Relaxed surfaces of ORb7CsAu2 (Pm)

Miller indices refer to the conventional cell with roughly a = 10.6 Å, b = 5.7 Å, c = 10.6 Å, beta = 112.6°. A slab's termination, or an adsorbate's site, needn't be the most stable one. Unless it was free, the lattice is the bulk crystal's, which may come from another functional.

A (10-1) slab (4 Au, 2 Cs, 2 O and 14 Rb atoms), relaxed in r2SCAN with the first 6 atoms held:
22
Lattice="5.6383 0 0 0 11.693 0 0 0 31.2797" pbc="T T F"
Rb 2.819 2.017 13.115
Rb 2.819 9.732 13.161
Rb 0 5.824 14.279
Rb 0 0.442 17
Cs 2.819 8.175 18.101
Rb 2.819 4.189 18.223
Rb 0 6.034 8.169
Cs 2.819 1.935 9.255
Rb 2.819 9.648 9.446
O 2.819 0.014 11.221
Au 0 3.684 11.271
Rb 2.819 5.847 11.286
Au 0 8.037 11.355
Rb 0 11.677 11.425
Rb 2.819 0.361 20.043
Au 0 2.538 20.03
Rb 0 6.196 20.017
Au 0 9.913 20.028
O 2.819 6.211 20.099
Rb 2.819 4.215 21.947
Rb 2.819 8.223 21.924
Rb 0 0.381 23.156

A (10-1) slab (8 Au, 4 Cs, 4 O and 28 Rb atoms), relaxed in r2SCAN with the first 22 atoms held:
44
Lattice="5.6383 0 0 0 23.386 0 0 0 34.0005" pbc="T T F"
Rb 2.819 2.017 13.115
Rb 2.819 13.71 13.115
Rb 2.819 9.732 13.161
Rb 2.819 21.425 13.161
Rb 0 5.824 14.279
Rb 0 17.517 14.279
Rb 0 0.442 17
Rb 0 12.135 17
Cs 2.819 8.175 18.101
Cs 2.819 19.868 18.101
Rb 2.819 4.189 18.223
Rb 2.819 15.882 18.223
Rb 2.819 0.377 20.065
Au 0 2.52 20.068
Rb 0 6.189 20.131
O 2.819 6.213 20.065
Au 0 9.936 20.075
Rb 2.819 12.07 20.065
Au 0 14.213 20.068
Rb 0 17.882 20.131
O 2.819 17.906 20.065
Au 0 21.629 20.075
Rb 0 6.028 8.179
Cs 2.819 1.964 9.25
Cs 2.819 13.593 9.292
Rb 2.819 9.628 9.432
Rb 2.819 21.398 9.457
Rb 2.819 17.545 10.865
O 2.819 0.009 11.213
O 2.819 11.712 11.201
Au 0 3.696 11.288
Rb 2.819 5.849 11.301
Au 0 15.351 11.346
Rb 0 0.021 11.433
Au 0 8.031 11.355
Rb 0 11.643 11.436
Au 0 19.742 11.376
Rb 2.819 4.228 21.945
Rb 2.819 8.223 21.912
Rb 2.819 15.902 21.948
Rb 2.819 19.932 21.919
Rb 0 0.457 23.234
Rb 0 11.991 23.234
Rb 0 6.284 25.638

A (10-2) slab (4 Au, 2 Cs, 2 O and 14 Rb atoms), relaxed in r2SCAN with the first 7 atoms held:
22
Lattice="5.6383 0 0 0 19.309 0 0 0 26.9503" pbc="T T F"
Rb 2.819 7.788 11.65
Au 0 13.719 12.56
Rb 2.819 11.349 13.425
Rb 2.819 15.623 13.525
Rb 2.819 0.546 13.626
Au 0 17.528 14.506
Cs 2.819 4.149 15.335
Rb 2.819 5.377 7.609
Rb 2.819 9.424 8.368
Au 0 7.121 9.271
Cs 2.819 13.09 9.98
O 2.819 10.457 10.818
Rb 0 17.287 10.812
Rb 0 3.943 10.879
Rb 0 10.353 11.047
Rb 0 1.411 16.093
O 2.819 1.505 16.244
Rb 0 14.134 16.284
Rb 0 7.93 16.422
Rb 2.819 18.183 16.994
Au 0 4.597 17.639
Rb 2.819 2.646 18.677

A (20-1) slab (6 Au, 3 Cs, 3 O and 21 Rb atoms), relaxed in r2SCAN with the first 22 atoms held:
33
Lattice="5.6383 0 0 0 19.9481 0 0 0 34.6471" pbc="T T F"
Au 0 16.646 12.453
Cs 2.819 10.36 13.354
Rb 2.819 14.722 13.396
Rb 2.819 19.032 13.399
Au 0 12.812 14.347
Rb 2.819 6.838 15.224
Rb 0 2.936 15.782
O 2.819 9.467 15.983
Rb 0 9.475 16.052
Rb 0 16.021 16.128
Rb 2.819 12.091 16.765
Au 0 6.155 17.617
Cs 2.819 19.817 18.519
Rb 2.819 4.231 18.561
Rb 2.819 8.542 18.563
Au 0 2.321 19.512
Rb 2.819 16.296 20.389
Rb 0 12.394 20.947
O 2.819 18.925 21.148
Rb 0 18.932 21.217
Rb 0 5.53 21.293
Rb 2.819 1.6 21.93
Cs 2.819 0.909 8.174
Au 0 2.818 9.224
Rb 2.819 17.313 10.095
Rb 0 13.501 10.485
O 2.819 19.942 10.762
Rb 0 19.932 11.076
Rb 2.819 2.74 11.378
Au 0 15.551 22.86
Rb 2.819 17.924 23.656
Rb 2.819 13.606 24.177
Rb 0 16.132 26.68

A (100) slab (4 Au, 2 Cs, 2 O and 14 Rb atoms), relaxed in r2SCAN with the first 10 atoms held:
22
Lattice="5.6383 0 0 0 10.7755 0 0 0 33.7505" pbc="T T F"
Rb 2.819 0.433 13.936
Rb 0 4.956 14.182
Au 0 8.66 14.25
Rb 2.819 7.424 16
Au 0 6.203 17.75
Rb 0 9.873 17.776
Cs 2.819 3.575 18.054
Rb 2.819 6.729 20.218
Rb 0 4.092 20.846
O 2.819 4.052 20.789
Rb 0 5.597 8.21
Cs 2.819 10.6 8.44
Au 0 2.212 8.674
Rb 2.819 2.753 10.74
O 2.819 0.059 11.217
Rb 0 10.772 11.348
Rb 2.819 8.145 11.733
Rb 2.819 1.371 21.453
Rb 2.819 4.472 23.469
Rb 0 9.117 23.708
Au 0 1.914 23.793
Rb 2.819 1.152 26.055
